Relaxed crystal structures

AuSe2Cl (Cmcm), relaxed in optB86b-vdW:
{"group": "Cmcm", "cell": {"a": 3.821, "b": 11.699, "c": 8.203}, "sites": [["Au", "4c", 0, 0.081, 0.25], ["Se", "8f", 0, 0.4015, 0.548], ["Cl", "4c", 0, 0.822, 0.25]]}

KAuSe2 (P4/mbm), relaxed in optB86b-vdW:
{"group": "P4/mbm", "cell": {"a": 7.64, "c": 3.719}, "sites": [["K", "2a", 0, 0, 0], ["Au", "2d", 0, 0.5, 0], ["Se", "4h", 0.1562, 0.6562, 0.5]]}

NaNbSe2 (P63/mmc), relaxed in optB86b-vdW:
{"group": "P6_3/mmc", "cell": {"a": 3.547, "c": 14.911}, "sites": [["Na", "2a", 0, 0, 0], ["Nb", "2b", 0, 0, 0.25], ["Se", "4f", "1/3", "2/3", 0.1393]]}

LiNbSe2 (P63/mmc), relaxed in optB86b-vdW:
{"group": "P6_3/mmc", "cell": {"a": 3.508, "c": 13.526}, "sites": [["Li", "2a", 0, 0, 0], ["Nb", "2b", 0, 0, 0.25], ["Se", "4f", "1/3", "2/3", 0.1265]]}

LiRhSe2 (P-3m1), relaxed in optB86b-vdW:
{"group": "P-3m1", "cell": {"a": 3.785, "c": 5.748}, "sites": [["Rh", "1a", 0, 0, 0], ["Li", "1b", 0, 0, 0.5], ["Se", "2d", "1/3", "2/3", 0.2194]]}

PaSe2Cl (P21/m), relaxed in optB86b-vdW:
{"group": "P2_1/m", "cell": {"a": 7.645, "b": 4.049, "c": 7.539, "beta": 119.9}, "sites": [["Pa", "2e", 0.6829, 0.25, 0.3584], ["Se", "2e", 0.2971, 0.25, 0.37], ["Se", "2e", 0.094, 0.25, 0.7109], ["Cl", "2e", 0.5922, 0.25, 0.9042]]}

PaSe2Cl (Cmcm), relaxed in optB86b-vdW:
{"group": "Cmcm", "cell": {"a": 3.917, "b": 12.205, "c": 8.504}, "sites": [["Pa", "4c", 0, 0.2496, 0.25], ["Cl", "4c", 0, 0.5918, 0.25], ["Se", "8f", 0, 0.1415, 0.5621]]}

PaSe2Br (P21/m), relaxed in optB86b-vdW:
{"group": "P2_1/m", "cell": {"a": 7.75, "b": 3.939, "c": 9.807, "beta": 132.69}, "sites": [["Pa", "2e", 0.6496, 0.25, 0.3807], ["Se", "2e", 0.2565, 0.25, 0.3744], ["Se", "2e", 0.1613, 0.25, 0.6976], ["Br", "2e", 0.712, 0.25, 0.8994]]}

PaSe2Cl (P21/m), relaxed in optB86b-vdW:
{"group": "P2_1/m", "cell": {"a": 7.779, "b": 3.898, "c": 9.679, "beta": 134.69}, "sites": [["Pa", "2e", 0.6403, 0.25, 0.3744], ["Se", "2e", 0.2458, 0.25, 0.3653], ["Se", "2e", 0.1729, 0.25, 0.7075], ["Cl", "2e", 0.7052, 0.25, 0.888]]}

AgBiSe2 (R-3m), relaxed in optB86b-vdW:
{"group": "R-3m", "cell": {"a": 4.175, "c": 19.554}, "sites": [["Ag", "3a", 0, 0, 0], ["Bi", "3b", 0, 0, 0.5], ["Se", "6c", 0, 0, 0.2556]]}

TlBiSe2 (R-3m), relaxed in optB86b-vdW:
{"group": "R-3m", "cell": {"a": 4.273, "c": 22.573}, "sites": [["Tl", "3a", 0, 0, 0], ["Bi", "3b", 0, 0, 0.5], ["Se", "6c", 0, 0, 0.2402]]}

TlAcSe2 (Fm-3m), relaxed in optB86b-vdW:
{"group": "Fm-3m", "cell": {"a": 7.601}, "sites": [["Ac", "4a", 0, 0, 0], ["Tl", "4b", 0.5, 0.5, 0.5], ["Se", "8c", 0.25, 0.25, 0.25]]}

RaPbSe2 (Fm-3m), relaxed in optB86b-vdW:
{"group": "Fm-3m", "cell": {"a": 7.8}, "sites": [["Ra", "4a", 0, 0, 0], ["Pb", "4b", 0.5, 0.5, 0.5], ["Se", "8c", 0.25, 0.25, 0.25]]}

PaSe2Cl (Pm), relaxed in optB86b-vdW:
{"group": "Pm", "cell": {"a": 7.598, "b": 4.05, "c": 7.523, "beta": 119.46}, "sites": [["Pa", "1a", 0.667, 0, 0.328], ["Pa", "1b", 0.3091, 0.5, 0.6522], ["Se", "1a", 0.2985, 0, 0.3831], ["Se", "1a", 0.0754, 0, 0.7024], ["Cl", "1a", 0.6004, 0, 0.8977], ["Cl", "1b", 0.6935, 0.5, 0.6123], ["Se", "1b", 0.9072, 0.5, 0.2865], ["Se", "1b", 0.3888, 0.5, 0.0874]]}

PaSe2Cl (P21/m), relaxed in r2SCAN:
{"group": "P2_1/m", "cell": {"a": 7.816, "b": 3.932, "c": 8.77, "beta": 122.19}, "sites": [["Pa", "2e", 0.6818, 0.25, 0.3862], ["Se", "2e", 0.2885, 0.25, 0.3738], ["Se", "2e", 0.1066, 0.25, 0.6871], ["Cl", "2e", 0.5785, 0.25, 0.8607]]}
